Relaxed structures from a DFT study of atomic O adsorbed on Si-terminated CoSi2(111) precovered with 3.6 CO per nm²

They can include metastable forms and reference structures, such as a clean host or a free molecule. Learned potentials proposed many of the starting structures, and made any amorphous part.

A slab (C4Co36O5Si72), relaxed in rev-vdW-DF2 with the first 54 atoms held:
117
Lattice="11.3475 0 0 -5.6737 9.8272 0 0 0 27.5" pbc="T T F"
Si 0 2.184 6
Si 3.783 2.184 6
Si 7.565 2.184 6
Si -1.891 5.46 6
Si 1.891 5.46 6
Si 5.674 5.46 6
Si -3.782 8.735 6
Si 0 8.735 6
Si 3.783 8.735 6
Co 1.891 1.092 6.772
Co 5.674 1.092 6.772
Co 9.456 1.092 6.772
Co 0 4.368 6.772
Co 3.783 4.368 6.772
Co 7.565 4.368 6.772
Co -1.891 7.643 6.772
Co 1.891 7.643 6.772
Co 5.674 7.643 6.772
Si 0 0 7.544
Si 3.783 0 7.544
Si 7.565 0 7.544
Si -1.891 3.276 7.544
Si 1.891 3.276 7.544
Si 5.674 3.276 7.544
Si -3.783 6.552 7.544
Si 0 6.552 7.544
Si 3.783 6.552 7.544
Si 1.891 1.092 9.088
Si 5.674 1.092 9.088
Si 9.456 1.092 9.088
Si 0 4.368 9.088
Si 3.783 4.368 9.088
Si 7.565 4.368 9.088
Si -1.891 7.643 9.088
Si 1.891 7.643 9.088
Si 5.674 7.643 9.088
Co 0 0 9.861
Co 3.783 0 9.861
Co 7.565 0 9.861
Co -1.891 3.276 9.861
Co 1.891 3.276 9.861
Co 5.674 3.276 9.861
Co -3.783 6.552 9.861
Co 0 6.552 9.861
Co 3.783 6.552 9.861
Si 0 2.184 10.633
Si 3.783 2.184 10.633
Si 7.565 2.184 10.633
Si -1.891 5.46 10.633
Si 1.891 5.46 10.633
Si 5.674 5.46 10.633
Si -3.782 8.735 10.633
Si 0 8.735 10.633
Si 3.783 8.735 10.633
Si -0.011 0.027 12.169
Si 7.574 0.001 12.168
Si 1.889 3.265 12.165
Si 5.649 3.293 12.175
Si 9.444 3.254 12.177
Si -3.776 6.563 12.176
Si -0.009 6.572 12.164
Si 3.754 6.559 12.171
Si -1.92 9.825 12.161
Co -1.88 5.447 12.942
Co 1.86 5.454 12.948
Co 5.661 5.491 12.938
Co -0.009 8.761 12.941
Co 0.003 2.19 13.009
Co 3.772 2.166 12.984
Co 7.534 2.178 12.953
Co 3.794 8.745 12.961
Co -3.809 8.751 12.983
Si 5.662 1.094 13.714
Si 9.429 1.105 13.746
Si -0.01 4.367 13.722
Si 3.769 4.377 13.678
Si 7.552 4.377 13.674
Si -1.898 7.643 13.677
Si 1.885 7.653 13.686
Si 5.659 7.656 13.735
Si 1.882 1.096 13.758
Si 7.493 2.18 15.236
Si -1.862 5.447 15.22
Si 1.818 5.476 15.219
Si 5.643 5.528 15.212
Si 3.795 8.738 15.235
Si -0.003 8.775 15.206
Si -0.022 2.197 15.284
Si 3.783 2.172 15.259
Si -3.812 8.723 15.253
Co 3.757 4.387 15.988
Co 7.525 4.398 15.982
Co -1.895 7.642 15.993
Co 1.876 7.659 16.015
Co 9.354 1.143 16.098
Co 1.871 1.087 16.323
Co 5.666 7.669 16.31
Co 5.626 1.12 16.351
Co -0.026 4.358 16.371
Si 1.96 3.342 16.619
Si 9.314 3.308 16.629
Si 5.65 3.413 16.636
Si -3.709 6.51 16.627
Si 3.68 6.513 16.632
Si -1.901 9.722 16.62
Si 1.88 9.772 16.637
Si -0.01 6.652 16.658
Si 11.276 0.035 16.751
O 10.267 0.644 17.851
C 1.93 1.106 18.077
C 5.644 1.202 18.097
C -0.051 4.32 18.119
C 5.696 7.591 18.062
O 1.977 1.117 19.236
O 5.721 7.544 19.221
O 5.645 1.236 19.257
O -0.056 4.304 19.279

A slab (C4Co36O5Si72), relaxed in rev-vdW-DF2 with the first 54 atoms held:
117
Lattice="11.3475 0 0 -5.6737 9.8272 0 0 0 27.5" pbc="T T F"
Si 0 2.184 6
Si 3.783 2.184 6
Si 7.565 2.184 6
Si -1.891 5.46 6
Si 1.891 5.46 6
Si 5.674 5.46 6
Si -3.782 8.735 6
Si 0 8.735 6
Si 3.783 8.735 6
Co 1.891 1.092 6.772
Co 5.674 1.092 6.772
Co 9.456 1.092 6.772
Co 0 4.368 6.772
Co 3.783 4.368 6.772
Co 7.565 4.368 6.772
Co -1.891 7.643 6.772
Co 1.891 7.643 6.772
Co 5.674 7.643 6.772
Si 0 0 7.544
Si 3.783 0 7.544
Si 7.565 0 7.544
Si -1.891 3.276 7.544
Si 1.891 3.276 7.544
Si 5.674 3.276 7.544
Si -3.783 6.552 7.544
Si 0 6.552 7.544
Si 3.783 6.552 7.544
Si 1.891 1.092 9.088
Si 5.674 1.092 9.088
Si 9.456 1.092 9.088
Si 0 4.368 9.088
Si 3.783 4.368 9.088
Si 7.565 4.368 9.088
Si -1.891 7.643 9.088
Si 1.891 7.643 9.088
Si 5.674 7.643 9.088
Co 0 0 9.861
Co 3.783 0 9.861
Co 7.565 0 9.861
Co -1.891 3.276 9.861
Co 1.891 3.276 9.861
Co 5.674 3.276 9.861
Co -3.783 6.552 9.861
Co 0 6.552 9.861
Co 3.783 6.552 9.861
Si 0 2.184 10.633
Si 3.783 2.184 10.633
Si 7.565 2.184 10.633
Si -1.891 5.46 10.633
Si 1.891 5.46 10.633
Si 5.674 5.46 10.633
Si -3.782 8.735 10.633
Si 0 8.735 10.633
Si 3.783 8.735 10.633
Si 11.327 0.026 12.165
Si 1.891 3.277 12.162
Si 5.649 3.288 12.174
Si 9.445 3.26 12.177
Si -3.775 6.567 12.175
Si -0.008 6.578 12.166
Si 3.756 6.553 12.169
Si -1.921 9.82 12.161
Si 1.894 9.82 12.169
Co 7.535 2.175 12.948
Co -1.878 5.453 12.941
Co 5.667 5.489 12.936
Co 0.008 2.203 13.001
Co 3.769 2.161 12.984
Co 1.864 5.469 12.957
Co 3.78 8.725 12.961
Co -3.82 8.755 12.989
Co -0.008 8.761 12.956
Si 1.877 1.101 13.741
Si 5.661 1.096 13.72
Si 9.442 1.091 13.699
Si -0.004 4.381 13.727
Si 3.771 4.375 13.668
Si 7.558 4.373 13.674
Si -1.904 7.647 13.678
Si 5.653 7.65 13.735
Si 1.87 7.656 13.738
Si 7.495 2.178 15.226
Si -1.872 5.434 15.221
Si 1.85 5.494 15.225
Si 5.68 5.498 15.202
Si 3.761 8.676 15.237
Si -0.002 8.775 15.231
Si -0.014 2.238 15.281
Si 3.78 2.167 15.265
Si -3.855 8.743 15.266
Co 9.428 1.096 16.012
Co 3.77 4.383 15.962
Co 7.554 4.37 15.991
Co -1.937 7.656 15.984
Co 1.811 7.683 16.122
Co 5.639 7.633 16.331
Co 1.858 1.109 16.37
Co 5.627 1.115 16.351
Co -0.013 4.384 16.366
Si 7.604 0.023 16.639
Si 11.231 0.044 16.614
Si 1.972 3.357 16.629
Si 5.654 3.408 16.642
Si -3.721 6.491 16.63
Si -0.096 6.645 16.639
Si -1.923 9.731 16.631
Si 9.342 3.237 16.656
Si 3.738 6.437 16.798
O 2.678 7.053 17.841
C 1.853 1.12 18.119
C 5.615 1.163 18.098
C 0.004 4.375 18.117
C 5.714 7.627 18.08
O 5.772 7.639 19.239
O 1.847 1.13 19.28
O 5.603 1.187 19.258
O 0.005 4.357 19.277

A slab (C4Co36O5Si72), relaxed in rev-vdW-DF2 with the first 54 atoms held:
117
Lattice="11.3475 0 0 -5.6737 9.8272 0 0 0 27.5" pbc="T T F"
Si 0 2.184 6
Si 3.783 2.184 6
Si 7.565 2.184 6
Si -1.891 5.46 6
Si 1.891 5.46 6
Si 5.674 5.46 6
Si -3.782 8.735 6
Si 0 8.735 6
Si 3.783 8.735 6
Co 1.891 1.092 6.772
Co 5.674 1.092 6.772
Co 9.456 1.092 6.772
Co 0 4.368 6.772
Co 3.783 4.368 6.772
Co 7.565 4.368 6.772
Co -1.891 7.643 6.772
Co 1.891 7.643 6.772
Co 5.674 7.643 6.772
Si 0 0 7.544
Si 3.783 0 7.544
Si 7.565 0 7.544
Si -1.891 3.276 7.544
Si 1.891 3.276 7.544
Si 5.674 3.276 7.544
Si -3.783 6.552 7.544
Si 0 6.552 7.544
Si 3.783 6.552 7.544
Si 1.891 1.092 9.088
Si 5.674 1.092 9.088
Si 9.456 1.092 9.088
Si 0 4.368 9.088
Si 3.783 4.368 9.088
Si 7.565 4.368 9.088
Si -1.891 7.643 9.088
Si 1.891 7.643 9.088
Si 5.674 7.643 9.088
Co 0 0 9.861
Co 3.783 0 9.861
Co 7.565 0 9.861
Co -1.891 3.276 9.861
Co 1.891 3.276 9.861
Co 5.674 3.276 9.861
Co -3.783 6.552 9.861
Co 0 6.552 9.861
Co 3.783 6.552 9.861
Si 0 2.184 10.633
Si 3.783 2.184 10.633
Si 7.565 2.184 10.633
Si -1.891 5.46 10.633
Si 1.891 5.46 10.633
Si 5.674 5.46 10.633
Si -3.782 8.735 10.633
Si 0 8.735 10.633
Si 3.783 8.735 10.633
Si 11.316 0.013 12.18
Si 1.888 3.289 12.177
Si 5.668 3.299 12.167
Si 9.432 3.265 12.167
Si -3.777 6.546 12.165
Si -0.004 6.577 12.162
Si 3.747 6.558 12.166
Si -1.899 9.813 12.175
Si 1.901 9.823 12.163
Co 3.794 2.181 12.936
Co -1.879 5.45 12.941
Co 5.659 5.49 12.938
Co -3.81 8.723 12.936
Co -0.021 2.2 12.96
Co 7.541 2.176 12.958
Co 1.857 5.477 13.005
Co 3.773 8.729 13.012
Co 0.013 8.751 12.995
Si 1.883 1.094 13.662
Si 5.664 1.099 13.719
Si -0.017 4.365 13.732
Si 3.774 4.37 13.684
Si 7.552 4.378 13.672
Si -1.901 7.643 13.681
Si 5.663 7.65 13.73
Si 9.435 1.105 13.753
Si 1.884 7.653 13.757
Si -0.022 2.212 15.239
Si 3.802 2.17 15.214
Si 7.507 2.21 15.231
Si -1.886 5.436 15.211
Si 5.667 5.518 15.205
Si -3.815 8.709 15.204
Si 1.824 5.463 15.288
Si 3.81 8.743 15.293
Si -0.018 8.771 15.274
Co 1.878 1.094 15.955
Co 3.759 4.378 15.995
Co 7.527 4.399 15.992
Co -1.903 7.645 15.998
Co 9.379 1.144 16.118
Co 5.633 1.11 16.345
Co 5.665 7.68 16.33
Co -0.02 4.356 16.369
Co 1.874 7.657 16.396
Si 7.563 0.052 16.603
Si 1.968 3.208 16.637
Si 9.323 3.311 16.649
Si 5.649 3.401 16.644
Si -3.714 6.52 16.638
Si 3.781 6.458 16.626
Si -2.024 9.786 16.644
Si -0.114 6.591 16.655
Si 0.092 0.101 16.802
O 10.361 0.704 17.835
C 5.567 1.144 18.091
C 0.05 4.258 18.116
C 5.693 7.644 18.079
C 1.882 7.655 18.147
O 5.707 7.605 19.239
O 5.54 1.156 19.252
O 0.085 4.23 19.275
O 1.883 7.646 19.307
